Relaxed crystal structures

Mg4CdTe5 (P3m1), relaxed in r2SCAN:
{"group": "P3m1", "cell": {"a": 4.591, "c": 37.382}, "sites": [["Mg", "1a", 0, 0, 0], ["Mg", "1a", 0, 0, 0.1989], ["Mg", "1a", 0, 0, 0.3979], ["Mg", "1a", 0, 0, 0.5997], ["Mg", "1a", 0, 0, 0.8013], ["Mg", "1b", "1/3", "2/3", 0.0995], ["Mg", "1b", "1/3", "2/3", 0.2984], ["Mg", "1b", "1/3", "2/3", 0.9005], ["Cd", "1b", "1/3", "2/3", 0.4979], ["Cd", "1b", "1/3", "2/3", 0.6995], ["Te", "1a", 0, 0, 0.1239], ["Te", "1a", 0, 0, 0.3228], ["Te", "1a", 0, 0, 0.5246], ["Te", "1a", 0, 0, 0.7262], ["Te", "1a", 0, 0, 0.925], ["Te", "1b", "1/3", "2/3", 0.0244], ["Te", "1b", "1/3", "2/3", 0.2234], ["Te", "1b", "1/3", "2/3", 0.4219], ["Te", "1b", "1/3", "2/3", 0.6235], ["Te", "1b", "1/3", "2/3", 0.8255]]}

Mg4CdTe5 (I-4), relaxed in r2SCAN:
{"group": "I-4", "cell": {"a": 10.249, "c": 6.483}, "sites": [["Cd", "2a", 0, 0, 0], ["Mg", "8g", 0.4002, 0.1992, -0.0007], ["Te", "2c", 0, 0.5, 0.25], ["Te", "8g", 0.2025, 0.1014, 0.2537]]}

Cu2MgSiTe4 (I-42m), relaxed in r2SCAN:
{"group": "I-42m", "cell": {"a": 6.136, "c": 11.809}, "sites": [["Cu", "4d", 0, 0.5, 0.25], ["Mg", "2a", 0, 0, 0], ["Si", "2b", 0, 0, 0.5], ["Te", "8i", 0.2317, 0.2317, 0.367]]}

MgCd3Te4 (Amm2), relaxed in r2SCAN:
{"group": "Amm2", "cell": {"a": 4.624, "b": 9.24, "c": 13.057}, "sites": [["Mg", "2a", 0, 0, 0], ["Cd", "2a", 0, 0, 0.4982], ["Cd", "4e", 0.5, 0.2489, 0.2491], ["Te", "2b", 0.5, 0, 0.1213], ["Te", "2b", 0.5, 0, 0.6239], ["Te", "4d", 0, 0.247, 0.8753]]}

MgCd4Te5 (I-4m2), relaxed in r2SCAN:
{"group": "I-4m2", "cell": {"a": 4.629, "c": 32.66}, "sites": [["Mg", "2a", 0, 0, 0], ["Cd", "4e", 0, 0, 0.1996], ["Cd", "4e", 0, 0, 0.4011], ["Te", "2c", 0, 0.5, 0.25], ["Te", "4f", 0, 0.5, 0.0483], ["Te", "4f", 0, 0.5, 0.6493]]}
